Relaxed structures from a DFT study of Ru substituting for Al at the coincidence interface of RuAl(110) with Si-terminated 3C-SiC(111)

They can include metastable forms and reference structures, such as a clean host or a free molecule. Learned potentials proposed many of the starting structures, and made any amorphous part.

A periodic cell (Al77C80Ru79Si80), relaxed in r2SCAN with the first 66 atoms held:
316
Lattice="-8.9482 8.4365 0 -5.9655 -12.6547 0 -0.5415 -0.1772 22.9711" pbc="T T T"
Si -8.289 -10.577 20.204
Si -5.266 -9.76 20.234
Si -10.53 -8.459 20.198
Si -4.512 -6.818 20.2
Si -12.781 -6.377 20.186
Si -9.772 -5.571 20.23
Si -6.78 -4.674 20.187
Si -14.988 -4.277 20.176
Si -3.815 -3.89 20.176
Si -11.979 -3.455 20.225
Si -9.026 -2.583 20.207
Si -6.049 -1.75 20.206
Si -3.044 -0.958 20.249
Si -11.249 -0.465 20.199
Si -8.294 0.38 20.213
Si -5.274 1.254 20.211
Si -10.504 2.497 20.154
Si -7.533 3.328 20.23
Si -9.776 5.386 20.202
Si -7.515 -7.658 20.253
C -7.003 -9.369 20.807
C -9.242 -7.257 20.842
C -3.278 -5.556 20.793
C -11.516 -5.171 20.834
C -8.513 -4.281 20.769
C -5.529 -3.414 20.829
C -2.553 -2.675 20.818
C -10.742 -2.168 20.755
C -12.961 -0.067 20.777
C -10.011 0.809 20.804
C -7.011 1.589 20.839
C -9.258 3.713 20.79
C -6.299 4.602 20.774
C -8.579 6.693 20.828
C -6.235 -6.356 20.936
C -13.73 -3.068 20.883
C -7.768 -1.312 20.882
C -4.812 -0.457 20.858
C -1.851 0.372 20.894
C -4.04 2.533 20.858
Ru -6.372 -0.106 22.499
Ru -6.388 -4.475 22.636
Ru -15.377 -4.432 22.608
Ru -3.488 -0.151 22.619
Ru -9.481 -8.559 22.699
Ru -6.478 -8.618 22.744
Ru -3.326 -4.41 22.695
Ru -9.369 -4.341 22.678
Ru -9.439 -0.077 22.74
Al -11.008 1.851 22.734
Al -10.937 -6.439 22.801
Ru -12.351 -4.352 22.76
Al -4.968 -2.362 22.795
Al -2.024 -2.256 22.817
Al -10.909 -2.214 22.808
Al -7.884 -2.237 22.832
Al -7.847 1.945 22.787
Ru -6.439 4.141 22.818
Al -7.944 6.161 22.79
Al -7.885 -10.7 22.891
Al -7.975 -6.51 22.857
Al -4.991 -6.472 22.894
Al -13.923 -2.303 22.874
Ru -12.575 -0.149 22.872
Al -4.851 2.02 22.853
Ru -9.382 3.953 22.886
Al -7.376 -4.175 1.831
Al -4.397 -4.195 1.839
Ru -5.885 -2.075 1.836
Ru -8.905 2.192 1.821
Ru -8.89 6.332 1.837
Ru -5.911 -10.537 1.913
Al -10.327 -8.401 1.907
Al -7.42 -8.4 1.865
Ru -11.865 -6.292 1.897
Ru -8.903 -6.261 1.888
Ru -5.924 -6.293 1.929
Al -13.366 -4.194 1.9
Al -10.408 -4.161 1.914
Ru -11.878 -2.05 1.889
Ru -8.873 -2.077 1.858
Ru -2.939 -2.053 1.863
Al -10.335 0.029 1.903
Al -7.38 0.038 1.862
Al -4.428 0.029 1.851
Al -1.405 0.009 1.886
Ru -11.873 2.115 1.903
Ru -5.883 2.138 1.855
Ru -2.899 2.108 1.909
Al -4.488 -8.41 1.98
Al -10.461 4.265 1.955
Al -7.355 4.259 1.989
Al -7.387 -10.523 4.045
Ru -8.876 -8.408 3.989
Ru -5.935 -8.409 4.023
Al -10.383 -6.287 4.008
Al -7.408 -6.282 4.014
Al -4.425 -6.291 4.035
Ru -14.861 -4.195 3.996
Ru -11.892 -4.182 4
Ru -8.886 -4.166 3.973
Ru -5.905 -4.168 3.963
Ru -2.958 -4.178 4.006
Al -13.373 -2.07 4.037
Al -10.392 -2.059 3.993
Al -7.395 -2.058 3.987
Al -4.413 -2.063 4.004
Al -1.44 -2.079 4.001
Ru -11.883 0.047 4.005
Ru -5.906 0.039 3.961
Ru -2.92 0.029 3.989
Ru -8.888 0.057 3.974
Al -4.415 2.14 4.009
Al -10.387 2.153 4.011
Al -7.418 2.152 3.984
Ru -5.891 4.249 4
Ru -8.913 4.252 4
Al -7.417 6.352 3.997
Al -10.386 -8.397 6.078
Al -7.397 -8.406 6.113
Al -4.427 -8.385 6.119
Ru -11.898 -6.275 6.102
Ru -8.881 -6.283 6.103
Al -13.395 -4.169 6.106
Al -10.382 -4.168 6.056
Al -7.402 -4.162 6.057
Al -4.436 -4.17 6.112
Ru -11.882 -2.053 6.144
Ru -5.905 -2.059 6.11
Ru -8.919 -2.036 6.099
Al -4.413 0.035 6.074
Al -1.442 0.037 6.122
Al -10.424 0.064 6.07
Al -7.4 0.05 6.071
Ru -5.929 2.144 6.098
Ru -2.93 2.13 6.126
Ru -11.892 2.178 6.147
Ru -8.917 2.159 6.142
Al -10.401 4.264 6.112
Al -7.417 4.264 6.067
Ru -8.907 6.367 6.144
Ru -5.909 -10.506 6.173
Ru -5.923 -6.284 6.15
Ru -2.92 -2.07 6.152
Ru -8.909 -4.167 8.148
Al -7.435 -2.064 8.123
Ru -8.902 -8.403 8.167
Al -10.373 -6.28 8.152
Ru -11.866 -4.158 8.162
Ru -5.954 -4.203 8.213
Al -4.419 -2.095 8.244
Al -10.4 -2.024 8.234
Ru -5.924 0.033 8.203
Ru -11.877 0.117 8.249
Ru -8.908 0.109 8.178
Al -7.391 2.189 8.209
Al -4.474 2.155 8.154
Ru -8.893 4.316 8.229
Ru -5.945 4.297 8.162
Al -7.428 -10.519 8.253
Ru -5.912 -8.357 8.254
Al -7.431 -6.3 8.273
Al -4.438 -6.268 8.296
Ru -14.879 -4.193 8.251
Ru -2.939 -4.149 8.264
Al -13.338 -2.036 8.287
Al -1.449 -2.047 8.33
Ru -2.974 0.005 8.255
Al -10.409 2.213 8.293
Al -7.415 6.417 8.275
Al -10.429 -8.392 10.115
Al -7.457 -8.474 10.19
Al -7.52 -4.182 10.193
Al -4.536 -4.176 10.17
Al -13.261 -4.082 10.187
Al -10.342 -4.087 10.186
Al -10.383 0.143 10.245
Al -10.313 4.299 10.207
Al -7.374 4.357 10.2
Al -4.436 -8.414 10.279
Ru -11.829 -6.259 10.348
Ru -8.838 -2.008 10.32
Ru -6.009 -2.047 10.263
Ru -7.518 0.049 10.295
Al -4.493 -0.049 10.3
Al -1.521 0.075 10.265
Ru -5.898 -10.518 10.369
Ru -9.053 -6.274 10.367
Ru -5.856 2.123 10.361
Ru -3.021 2.14 10.358
Ru -8.821 2.235 10.441
Ru -11.792 -2.023 10.454
Ru -11.972 2.251 10.638
Ru -6.089 -6.282 10.826
Ru -2.931 -2.256 10.841
Ru -8.837 6.578 10.786
Si -10.379 2.402 12.507
Si -8.283 -10.549 12.605
Si -5.347 -9.778 12.584
Si -4.491 -6.838 12.602
Si -12.724 -6.395 12.559
Si -9.739 -5.524 12.578
Si -14.998 -4.2 12.623
Si -3.831 -3.797 12.649
Si -11.982 -3.302 12.615
Si -9.017 -2.557 12.649
Si -6.047 -1.689 12.607
Si -11.3 -0.604 12.619
Si -8.243 0.352 12.626
Si -5.344 1.315 12.628
Si -7.591 3.241 12.601
Si -10.551 -8.516 12.668
Si -7.575 -7.594 12.657
Si -6.769 -4.646 12.686
Si -3.11 -0.777 12.708
Si -9.797 5.431 12.664
C -3.252 -5.524 13.126
C -6.266 -6.368 13.205
C -11.497 -5.071 13.193
C -2.574 -2.527 13.211
C -10.015 0.718 13.242
C -6.332 4.562 13.25
C -8.511 6.712 13.173
C -7.056 -9.288 13.289
C -9.303 -7.223 13.286
C -8.509 -4.263 13.289
C -5.529 -3.397 13.302
C -13.737 -2.997 13.305
C -7.752 -1.324 13.333
C -4.83 -0.398 13.297
C -13.02 -0.085 13.267
C -1.809 0.416 13.296
C -4.052 2.494 13.345
C -9.301 3.751 13.282
C -10.713 -2.183 13.407
C -7.062 1.626 13.357
Si -3.282 -5.552 15.099
Si -11.509 -5.1 15.123
Si -10.015 0.763 15.139
Si -6.308 4.582 15.148
Si -8.531 6.699 15.133
Si -7.048 -9.308 15.174
Si -9.283 -7.22 15.18
Si -6.274 -6.382 15.156
Si -8.521 -4.261 15.175
Si -5.544 -3.411 15.178
Si -13.749 -2.995 15.175
Si -2.588 -2.555 15.161
Si -10.746 -2.165 15.231
Si -7.772 -1.31 15.196
Si -4.818 -0.427 15.183
Si -13.008 -0.068 15.153
Si -1.818 0.4 15.182
Si -7.046 1.642 15.204
Si -4.051 2.496 15.209
Si -9.289 3.743 15.157
C -5.02 -5.123 15.738
C -11.754 1.204 15.748
C -11.03 4.176 15.742
C -6.536 -11.003 15.8
C -8.768 -8.897 15.829
C -5.784 -8.065 15.792
C -11.026 -6.795 15.768
C -8.011 -5.964 15.778
C -13.255 -4.702 15.761
C -10.256 -3.87 15.819
C -7.267 -3.009 15.815
C -4.303 -2.136 15.787
C -12.499 -1.746 15.811
C -1.32 -1.315 15.762
C -9.501 -0.898 15.826
C -6.535 -0.042 15.838
C -3.547 0.799 15.826
C -8.792 2.053 15.788
C -5.795 2.908 15.812
C -8.042 5.01 15.767
Si -6.538 -11.003 17.686
Si -8.771 -8.892 17.712
Si -5.782 -8.071 17.697
Si -11.024 -6.798 17.671
Si -8.017 -5.966 17.688
Si -5.032 -5.126 17.653
Si -13.253 -4.696 17.665
Si -10.262 -3.861 17.705
Si -7.277 -3.004 17.693
Si -4.304 -2.154 17.686
Si -12.497 -1.742 17.694
Si -1.323 -1.326 17.68
Si -9.512 -0.889 17.694
Si -6.536 -0.036 17.712
Si -3.552 0.8 17.708
Si -11.755 1.203 17.654
Si -8.778 2.051 17.675
Si -5.792 2.917 17.691
Si -11.025 4.165 17.655
Si -8.038 5 17.673
C -8.27 -10.597 18.324
C -5.278 -9.772 18.321
C -10.511 -8.477 18.3
C -7.503 -7.639 18.34
C -4.537 -6.805 18.297
C -12.769 -6.383 18.29
C -9.761 -5.557 18.319
C -6.761 -4.706 18.292
C -14.999 -4.27 18.29
C -3.807 -3.852 18.275
C -12.009 -3.447 18.312
C -9.001 -2.587 18.315
C -6.031 -1.735 18.323
C -3.057 -0.902 18.337
C -11.246 -0.476 18.29
C -8.27 0.368 18.323
C -5.279 1.229 18.328
C -10.517 2.471 18.267
C -7.528 3.306 18.308
C -9.773 5.418 18.287

A periodic cell (Al77C80Ru79Si80), relaxed in r2SCAN with the first 66 atoms held:
316
Lattice="-8.9482 8.4365 0 -5.9655 -12.6547 0 -0.5415 -0.1772 22.9711" pbc="T T T"
Si -8.289 -10.577 20.204
Si -5.266 -9.76 20.234
Si -10.53 -8.459 20.198
Si -4.512 -6.818 20.2
Si -12.781 -6.377 20.186
Si -9.772 -5.571 20.23
Si -6.78 -4.674 20.187
Si -14.988 -4.277 20.176
Si -3.815 -3.89 20.176
Si -11.979 -3.455 20.225
Si -9.026 -2.583 20.207
Si -6.049 -1.75 20.206
Si -3.044 -0.958 20.249
Si -11.249 -0.465 20.199
Si -8.294 0.38 20.213
Si -5.274 1.254 20.211
Si -10.504 2.497 20.154
Si -7.533 3.328 20.23
Si -9.776 5.386 20.202
Si -7.515 -7.658 20.253
C -7.003 -9.369 20.807
C -9.242 -7.257 20.842
C -3.278 -5.556 20.793
C -11.516 -5.171 20.834
C -8.513 -4.281 20.769
C -5.529 -3.414 20.829
C -2.553 -2.675 20.818
C -10.742 -2.168 20.755
C -12.961 -0.067 20.777
C -10.011 0.809 20.804
C -7.011 1.589 20.839
C -9.258 3.713 20.79
C -6.299 4.602 20.774
C -8.579 6.693 20.828
C -6.235 -6.356 20.936
C -13.73 -3.068 20.883
C -7.768 -1.312 20.882
C -4.812 -0.457 20.858
C -1.851 0.372 20.894
C -4.04 2.533 20.858
Ru -6.372 -0.106 22.499
Ru -6.388 -4.475 22.636
Ru -15.377 -4.432 22.608
Ru -3.488 -0.151 22.619
Ru -9.481 -8.559 22.699
Ru -6.478 -8.618 22.744
Ru -3.326 -4.41 22.695
Ru -9.369 -4.341 22.678
Ru -9.439 -0.077 22.74
Al -11.008 1.851 22.734
Al -10.937 -6.439 22.801
Ru -12.351 -4.352 22.76
Al -4.968 -2.362 22.795
Al -2.024 -2.256 22.817
Al -10.909 -2.214 22.808
Al -7.884 -2.237 22.832
Al -7.847 1.945 22.787
Ru -6.439 4.141 22.818
Al -7.944 6.161 22.79
Al -7.885 -10.7 22.891
Al -7.975 -6.51 22.857
Al -4.991 -6.472 22.894
Al -13.923 -2.303 22.874
Ru -12.575 -0.149 22.872
Al -4.851 2.02 22.853
Ru -9.382 3.953 22.886
Al -7.37 -4.185 1.833
Al -4.39 -4.204 1.837
Ru -5.881 -2.086 1.838
Ru -8.9 2.179 1.822
Ru -8.887 6.322 1.839
Ru -5.906 -10.546 1.909
Al -10.323 -8.41 1.906
Al -7.415 -8.41 1.863
Ru -11.862 -6.302 1.897
Ru -8.899 -6.269 1.888
Ru -5.919 -6.303 1.93
Al -13.365 -4.202 1.902
Al -10.403 -4.17 1.908
Ru -11.873 -2.059 1.888
Ru -8.868 -2.087 1.86
Ru -2.933 -2.063 1.866
Al -10.331 0.019 1.903
Al -7.373 0.028 1.858
Al -4.421 0.019 1.854
Al -1.399 0.002 1.891
Ru -11.866 2.104 1.903
Ru -5.879 2.127 1.853
Ru -2.897 2.097 1.904
Al -4.48 -8.42 1.986
Al -7.352 4.249 1.988
Al -10.455 4.255 1.953
Al -7.375 -10.539 4.029
Ru -8.867 -8.422 3.988
Ru -5.928 -8.422 4.025
Al -10.375 -6.304 4.007
Al -7.404 -6.297 4.014
Al -4.408 -6.31 4.036
Ru -14.852 -4.208 4
Ru -11.88 -4.197 3.994
Ru -8.882 -4.183 3.97
Ru -5.89 -4.187 3.961
Ru -2.946 -4.19 4.006
Al -13.363 -2.083 4.031
Al -10.383 -2.077 3.995
Al -7.383 -2.081 3.988
Al -4.399 -2.079 4.01
Al -1.432 -2.09 4.009
Ru -11.863 0.032 4.013
Ru -8.875 0.035 3.973
Ru -5.899 0.02 3.963
Ru -2.913 0.013 3.992
Al -10.37 2.139 4.01
Al -7.413 2.138 3.975
Al -4.407 2.124 4.002
Ru -8.904 4.248 4.002
Ru -5.884 4.235 3.998
Al -7.413 6.342 4.001
Al -10.367 -8.419 6.073
Al -7.39 -8.421 6.113
Al -4.419 -8.406 6.113
Ru -11.89 -6.304 6.097
Ru -8.878 -6.303 6.105
Ru -5.911 -6.308 6.14
Al -13.368 -4.19 6.095
Al -10.39 -4.193 6.063
Al -7.398 -4.19 6.053
Al -4.409 -4.202 6.11
Ru -11.873 -2.07 6.14
Ru -8.904 -2.083 6.093
Ru -5.887 -2.1 6.107
Al -10.376 0.029 6.097
Al -7.389 0.013 6.079
Al -4.394 0.01 6.079
Al -1.434 0.016 6.124
Ru -11.861 2.142 6.147
Ru -8.891 2.133 6.136
Ru -5.924 2.124 6.084
Ru -2.911 2.108 6.108
Al -10.386 4.238 6.112
Al -7.415 4.241 6.063
Ru -5.896 -10.533 6.168
Ru -2.902 -2.09 6.174
Ru -8.904 6.362 6.166
Al -10.38 -6.306 8.15
Ru -8.914 -4.2 8.138
Al -7.415 -2.09 8.133
Al -4.441 2.122 8.108
Ru -5.93 4.245 8.144
Al -7.407 -10.516 8.215
Ru -8.892 -8.425 8.179
Ru -11.888 -4.196 8.181
Ru -5.945 -4.242 8.189
Al -10.409 -2.059 8.241
Ru -8.882 0.035 8.194
Ru -5.851 -0.015 8.155
Ru -11.879 0.087 8.237
Al -7.366 2.107 8.241
Ru -8.868 4.224 8.211
Ru -5.901 -8.375 8.262
Al -7.432 -6.319 8.271
Al -4.428 -6.296 8.281
Ru -14.915 -4.219 8.294
Ru -2.914 -4.221 8.261
Al -13.333 -2.063 8.266
Al -4.377 -2.134 8.255
Ru -2.895 -0.007 8.298
Al -10.355 2.131 8.311
Al -7.413 6.35 8.252
Al -1.443 -2.123 8.39
Al -10.436 -8.412 10.115
Al -7.452 -8.446 10.189
Al -13.324 -4.176 10.213
Al -7.538 -4.209 10.181
Al -4.524 -4.217 10.155
Al -10.342 -4.089 10.197
Al -7.278 0.021 10.184
Al -10.413 0.059 10.23
Al -10.255 4.156 10.217
Al -7.349 4.198 10.194
Al -4.402 -8.382 10.277
Ru -11.865 -6.294 10.346
Ru -8.858 -2.055 10.29
Ru -5.996 -2.132 10.255
Al -4.416 -0.17 10.293
Ru -5.707 2.061 10.33
Ru -2.955 2.115 10.297
Ru -5.9 -10.492 10.354
Ru -9.076 -6.296 10.37
Ru -11.871 -2.071 10.452
Ru -1.309 0.129 10.523
Ru -8.765 2.031 10.532
Ru -8.865 6.287 10.518
Ru -11.963 2.224 10.653
Ru -6.087 -6.28 10.827
Ru -2.916 -2.341 10.812
Si -10.393 2.407 12.541
Si -8.322 -10.521 12.602
Si -5.346 -9.759 12.587
Si -4.509 -6.824 12.613
Si -12.774 -6.38 12.565
Si -9.758 -5.51 12.582
Si -15.013 -4.235 12.645
Si -3.834 -3.778 12.639
Si -12.006 -3.304 12.619
Si -9.043 -2.541 12.623
Si -6.07 -1.662 12.572
Si -11.316 -0.585 12.639
Si -5.356 1.317 12.622
Si -7.607 3.24 12.618
Si -9.742 5.446 12.626
Si -10.578 -8.493 12.675
Si -7.594 -7.57 12.651
Si -6.783 -4.623 12.677
Si -3.107 -0.803 12.677
Si -8.333 0.477 12.653
C -3.275 -5.51 13.13
C -6.285 -6.349 13.203
C -11.517 -5.067 13.201
C -2.547 -2.532 13.195
C -7.067 -9.275 13.265
C -9.319 -7.209 13.29
C -8.524 -4.242 13.283
C -5.544 -3.372 13.285
C -13.766 -2.993 13.298
C -7.792 -1.254 13.267
C -4.831 -0.399 13.275
C -13.039 -0.072 13.277
C -1.84 0.435 13.264
C -10.076 0.739 13.311
C -4.073 2.512 13.343
C -9.307 3.758 13.296
C -6.353 4.577 13.253
C -8.521 6.726 13.262
C -10.736 -2.176 13.402
C -7.057 1.642 13.386
Si -3.294 -5.54 15.104
Si -11.52 -5.091 15.128
Si -2.581 -2.552 15.145
Si -7.059 -9.299 15.164
Si -9.295 -7.208 15.181
Si -6.287 -6.369 15.154
Si -8.532 -4.247 15.168
Si -5.554 -3.394 15.163
Si -13.76 -2.989 15.172
Si -10.76 -2.157 15.229
Si -7.793 -1.28 15.164
Si -4.821 -0.425 15.166
Si -13.021 -0.057 15.164
Si -1.831 0.408 15.174
Si -10.041 0.775 15.18
Si -7.049 1.652 15.22
Si -4.064 2.506 15.207
Si -9.295 3.753 15.165
Si -6.321 4.592 15.154
Si -8.531 6.708 15.164
C -5.033 -5.108 15.734
C -11.037 4.182 15.746
C -6.549 -10.995 15.79
C -8.776 -8.888 15.824
C -5.799 -8.054 15.789
C -11.035 -6.786 15.772
C -8.022 -5.95 15.777
C -13.257 -4.685 15.782
C -10.265 -3.86 15.819
C -7.28 -2.984 15.791
C -4.303 -2.13 15.775
C -12.511 -1.738 15.812
C -1.331 -1.302 15.767
C -9.514 -0.892 15.83
C -6.54 -0.039 15.829
C -3.557 0.806 15.817
C -11.777 1.218 15.769
C -8.8 2.061 15.802
C -5.801 2.92 15.822
C -8.048 5.013 15.79
Si -6.545 -10.999 17.683
Si -8.776 -8.887 17.709
Si -5.791 -8.065 17.696
Si -11.03 -6.792 17.674
Si -8.024 -5.958 17.686
Si -5.04 -5.117 17.651
Si -13.254 -4.686 17.673
Si -10.267 -3.854 17.705
Si -7.283 -2.991 17.68
Si -4.306 -2.15 17.679
Si -12.502 -1.737 17.695
Si -1.332 -1.318 17.681
Si -9.517 -0.887 17.696
Si -6.54 -0.035 17.706
Si -3.558 0.803 17.704
Si -11.766 1.211 17.665
Si -8.782 2.057 17.683
Si -5.796 2.923 17.695
Si -11.03 4.17 17.656
Si -8.042 5.003 17.682
C -8.275 -10.593 18.322
C -5.285 -9.767 18.319
C -10.513 -8.471 18.302
C -7.509 -7.632 18.34
C -4.548 -6.797 18.3
C -12.773 -6.377 18.296
C -9.766 -5.551 18.32
C -6.768 -4.695 18.286
C -15.004 -4.264 18.292
C -3.812 -3.847 18.275
C -12.011 -3.439 18.318
C -9.004 -2.582 18.315
C -6.033 -1.732 18.319
C -3.063 -0.898 18.338
C -11.252 -0.471 18.292
C -8.273 0.37 18.323
C -5.283 1.232 18.326
C -10.522 2.476 18.271
C -7.53 3.309 18.317
C -9.779 5.424 18.289
